Relaxed structures: P-3m1 Ge2Sb2Te5(0001) on Pmn21 Cu2ZnSiS4(010)

6 cells of Ge2Sb2Te5(0001) on 2 of Cu2ZnSiS4(010), with [1-100] along [100]; the film is strained by −0.9% and −4.2% in the plane and +2.7% along its normal. The learned potential PET-MAD placed the film on the substrate, for up to three pairs of terminations. DFT then relaxed up to 6 Å on each side of the interface, with the rest of the substrate held and the rest of the film rigid, and the same atoms of each slab alone.

The interface (24 Cu, 24 Ge, 48 S, 24 Sb, 12 Si, 60 Te and 12 Zn atoms), relaxed in r2SCAN+rVV10:
204
Lattice="0 7.283 0 -12.1971 0 0 0 0 67.2" pbc="T T F"
S -11.485 1.728 7.386
S -5.386 1.728 7.386
S -11.483 5.562 7.385
S -5.385 5.562 7.385
Cu -9.411 1.819 8.076
Cu -3.312 1.819 8.076
Cu -9.411 5.462 8.079
Cu -3.313 5.462 8.079
S -8.183 0 8.405
S -2.085 0 8.405
Si -12.122 0.003 8.47
Si -6.023 0.003 8.47
Zn -12.063 3.647 8.608
Zn -5.965 3.647 8.608
S -8.345 3.641 8.747
S -2.246 3.641 8.747
S -11.442 0.004 10.52
S -5.343 0.004 10.52
Zn -9.102 0.002 10.566
Zn -3.004 0.002 10.566
Si -9.099 3.643 10.748
Si -3.001 3.643 10.748
S -11.239 3.643 10.79
S -5.14 3.643 10.79
Cu -6.104 1.79 11.704
Cu -0.006 1.79 11.704
Cu -6.105 5.499 11.702
Cu -0.006 5.499 11.702
S -8.369 1.901 11.767
S -2.27 1.901 11.767
S -8.369 5.387 11.765
S -2.27 5.387 11.765
S -11.426 1.729 13.865
S -5.328 1.729 13.865
Cu -9.166 1.84 13.908
Cu -3.067 1.84 13.908
Cu -9.166 5.443 13.908
Cu -3.067 5.443 13.908
S -11.426 5.554 13.865
S -5.328 5.554 13.865
S -8.194 0 14.847
S -2.095 0 14.847
Si -12.152 0 14.911
Si -6.053 0 14.911
Zn -12.16 3.642 15.03
Zn -6.061 3.642 15.03
S -8.395 3.642 15.079
S -2.297 3.642 15.079
S -11.445 0 16.925
S -5.346 0 16.925
Zn -9.11 0 16.974
Zn -3.012 0 16.974
Si -9.103 3.642 17.092
Si -3.004 3.642 17.092
S -11.243 3.642 17.156
S -5.144 3.642 17.156
Cu -6.117 1.802 18.095
Cu -0.018 1.802 18.095
S -8.377 1.912 18.139
S -2.279 1.912 18.139
S -8.377 5.37 18.139
S -2.279 5.37 18.139
Cu -6.117 5.481 18.095
Cu -0.018 5.481 18.095
S -11.423 1.74 20.243
S -5.328 1.738 20.247
S -11.423 5.544 20.243
S -5.328 5.546 20.246
Cu -9.165 1.838 20.293
Cu -3.07 1.843 20.292
Cu -9.165 5.445 20.294
Cu -3.07 5.44 20.292
S -8.2 0 21.228
S -2.094 0 21.203
Si -12.152 0.001 21.271
Si -6.061 0 21.277
Zn -12.168 3.642 21.43
Zn -6.072 3.642 21.429
S -8.406 3.641 21.45
S -2.304 3.642 21.45
S -11.408 0 23.286
S -5.323 0 23.296
Zn -9.047 0.004 23.393
Zn -2.964 0.003 23.351
Si -9.077 3.643 23.491
Si -2.972 3.643 23.491
S -11.244 3.638 23.575
S -5.137 3.643 23.572
Cu -6.315 1.834 24.058
Cu -0.211 1.82 24.067
Cu -6.315 5.45 24.06
Cu -0.209 5.458 24.056
S -8.443 1.922 24.582
S -2.345 1.899 24.552
S -8.445 5.367 24.577
S -2.343 5.389 24.552
Te -0.259 0.019 27.421
Te -8.402 0.007 27.547
Te -4.371 0.016 27.451
Te -10.468 3.663 27.488
Te -6.355 3.661 27.473
Te -2.304 3.655 27.587
Sb -2.311 1.24 29.22
Sb -10.456 1.258 29.236
Sb -6.365 1.254 29.246
Sb -8.41 4.882 29.239
Sb -4.355 4.902 29.26
Sb -0.267 4.902 29.268
Te -8.415 2.476 31.301
Te -4.332 2.49 31.293
Te -0.287 2.495 31.287
Te -10.431 6.137 31.308
Te -6.387 6.139 31.306
Te -2.314 6.123 31.322
Ge -8.41 0.093 33.014
Ge -4.344 0.093 33.014
Ge -0.279 0.093 33.014
Ge -10.443 3.734 33.014
Ge -6.377 3.734 33.014
Ge -2.311 3.734 33.014
Te -10.443 1.311 34.774
Te -6.377 1.311 34.774
Te -2.312 1.311 34.774
Te -8.41 4.952 34.774
Te -4.344 4.952 34.774
Te -0.279 4.952 34.774
Ge -8.41 2.528 36.535
Ge -4.344 2.528 36.535
Ge -0.279 2.528 36.535
Ge -10.443 6.169 36.535
Ge -6.377 6.169 36.535
Ge -2.311 6.169 36.535
Te -8.411 0.113 38.235
Te -4.345 0.113 38.235
Te -0.28 0.113 38.235
Te -10.444 3.754 38.235
Te -6.378 3.754 38.235
Te -2.312 3.754 38.235
Sb -10.442 1.332 40.319
Sb -6.376 1.332 40.319
Sb -2.31 1.332 40.319
Sb -8.409 4.974 40.319
Sb -4.343 4.974 40.319
Sb -0.278 4.974 40.319
Te -8.411 2.566 42.068
Te -4.345 2.566 42.068
Te -0.279 2.566 42.068
Te -10.444 6.207 42.068
Te -6.378 6.207 42.068
Te -2.312 6.207 42.068
Te -8.41 0.056 45.273
Te -4.344 0.056 45.273
Te -0.278 0.056 45.273
Te -10.442 3.697 45.273
Te -6.377 3.697 45.273
Te -2.311 3.697 45.273
Sb -10.442 1.288 47.022
Sb -6.376 1.288 47.022
Sb -2.31 1.288 47.022
Sb -8.409 4.93 47.022
Sb -4.343 4.93 47.022
Sb -0.278 4.93 47.022
Te -8.411 2.509 49.108
Te -4.345 2.509 49.108
Te -0.279 2.509 49.108
Te -10.444 6.151 49.108
Te -6.378 6.151 49.108
Te -2.312 6.151 49.108
Ge -8.41 0.093 50.806
Ge -4.344 0.093 50.806
Ge -0.279 0.093 50.806
Ge -10.443 3.734 50.806
Ge -6.377 3.734 50.806
Ge -2.311 3.734 50.806
Te -10.443 1.311 52.566
Te -6.377 1.311 52.566
Te -2.312 1.311 52.566
Te -8.41 4.952 52.566
Te -4.344 4.952 52.566
Te -0.279 4.952 52.566
Ge -8.41 2.528 54.327
Ge -4.344 2.528 54.327
Ge -0.279 2.528 54.327
Ge -10.443 6.169 54.327
Ge -6.377 6.169 54.327
Ge -2.311 6.169 54.327
Te -8.409 0.138 56.023
Te -4.343 0.138 56.023
Te -0.278 0.138 56.023
Te -10.442 3.779 56.023
Te -6.376 3.779 56.023
Te -2.31 3.779 56.023
Sb -10.435 1.383 58.093
Sb -6.37 1.383 58.093
Sb -2.304 1.383 58.093
Sb -8.403 5.024 58.093
Sb -4.337 5.024 58.093
Sb -0.271 5.024 58.093
Te -8.406 2.626 59.846
Te -4.34 2.626 59.846
Te -0.275 2.626 59.846
Te -10.439 6.268 59.846
Te -6.373 6.268 59.846
Te -2.308 6.268 59.846

The strained slab of P-3m1 Ge2Sb2Te5(0001) alone (24 Ge, 24 Sb and 60 Te atoms), relaxed in r2SCAN+rVV10:
108
Lattice="0 7.283 0 -12.1971 0 0 0 0 46.08" pbc="T T F"
Te -8.413 0.004 6.865
Te -4.348 0.006 6.867
Te -0.282 0.004 6.864
Te -10.448 3.648 6.863
Te -6.38 3.645 6.866
Te -2.315 3.646 6.865
Sb -10.447 1.25 8.616
Sb -6.383 1.249 8.617
Sb -2.315 1.25 8.617
Sb -8.415 4.891 8.616
Sb -4.348 4.891 8.617
Sb -0.284 4.891 8.617
Te -8.416 2.493 10.688
Te -4.351 2.493 10.688
Te -0.284 2.494 10.687
Te -10.45 6.135 10.687
Te -6.383 6.135 10.687
Te -2.318 6.135 10.688
Ge -8.415 0.102 12.384
Ge -4.35 0.102 12.384
Ge -0.284 0.102 12.384
Ge -10.448 3.743 12.384
Ge -6.383 3.743 12.384
Ge -2.317 3.743 12.384
Te -10.448 1.32 14.145
Te -6.383 1.32 14.145
Te -2.317 1.32 14.145
Te -8.416 4.961 14.145
Te -4.35 4.961 14.145
Te -0.284 4.961 14.145
Ge -8.415 2.537 15.905
Ge -4.35 2.537 15.905
Ge -0.284 2.537 15.905
Ge -10.448 6.178 15.905
Ge -6.383 6.178 15.905
Ge -2.317 6.178 15.905
Te -8.417 0.122 17.605
Te -4.351 0.122 17.605
Te -0.285 0.122 17.605
Te -10.449 3.763 17.605
Te -6.384 3.763 17.605
Te -2.318 3.763 17.605
Sb -10.447 1.341 19.689
Sb -6.381 1.341 19.689
Sb -2.316 1.341 19.689
Sb -8.414 4.983 19.689
Sb -4.349 4.983 19.689
Sb -0.283 4.983 19.689
Te -8.416 2.575 21.438
Te -4.35 2.575 21.438
Te -0.285 2.575 21.438
Te -10.449 6.216 21.438
Te -6.383 6.216 21.438
Te -2.318 6.216 21.438
Te -8.415 0.065 24.643
Te -4.349 0.065 24.643
Te -0.284 0.065 24.643
Te -10.448 3.706 24.643
Te -6.382 3.706 24.643
Te -2.317 3.706 24.643
Sb -10.447 1.297 26.392
Sb -6.382 1.297 26.392
Sb -2.316 1.297 26.392
Sb -8.415 4.939 26.392
Sb -4.349 4.939 26.392
Sb -0.283 4.939 26.392
Te -8.416 2.518 28.478
Te -4.351 2.518 28.478
Te -0.285 2.518 28.478
Te -10.449 6.16 28.478
Te -6.383 6.16 28.478
Te -2.318 6.16 28.478
Ge -8.415 0.102 30.176
Ge -4.35 0.102 30.176
Ge -0.284 0.102 30.176
Ge -10.448 3.743 30.176
Ge -6.383 3.743 30.176
Ge -2.317 3.743 30.176
Te -10.448 1.32 31.936
Te -6.383 1.32 31.936
Te -2.317 1.32 31.936
Te -8.416 4.961 31.936
Te -4.35 4.961 31.936
Te -0.284 4.961 31.936
Ge -8.415 2.537 33.697
Ge -4.35 2.537 33.697
Ge -0.284 2.537 33.697
Ge -10.448 6.178 33.697
Ge -6.383 6.178 33.697
Ge -2.317 6.178 33.697
Te -8.414 0.147 35.393
Te -4.349 0.147 35.393
Te -0.283 0.147 35.393
Te -10.447 3.788 35.393
Te -6.381 3.788 35.393
Te -2.316 3.788 35.393
Sb -10.441 1.392 37.463
Sb -6.375 1.392 37.463
Sb -2.309 1.392 37.463
Sb -8.408 5.033 37.463
Sb -4.342 5.033 37.463
Sb -0.277 5.033 37.463
Te -8.412 2.635 39.217
Te -4.346 2.635 39.217
Te -0.28 2.635 39.217
Te -10.444 6.277 39.217
Te -6.379 6.277 39.217
Te -2.313 6.277 39.217
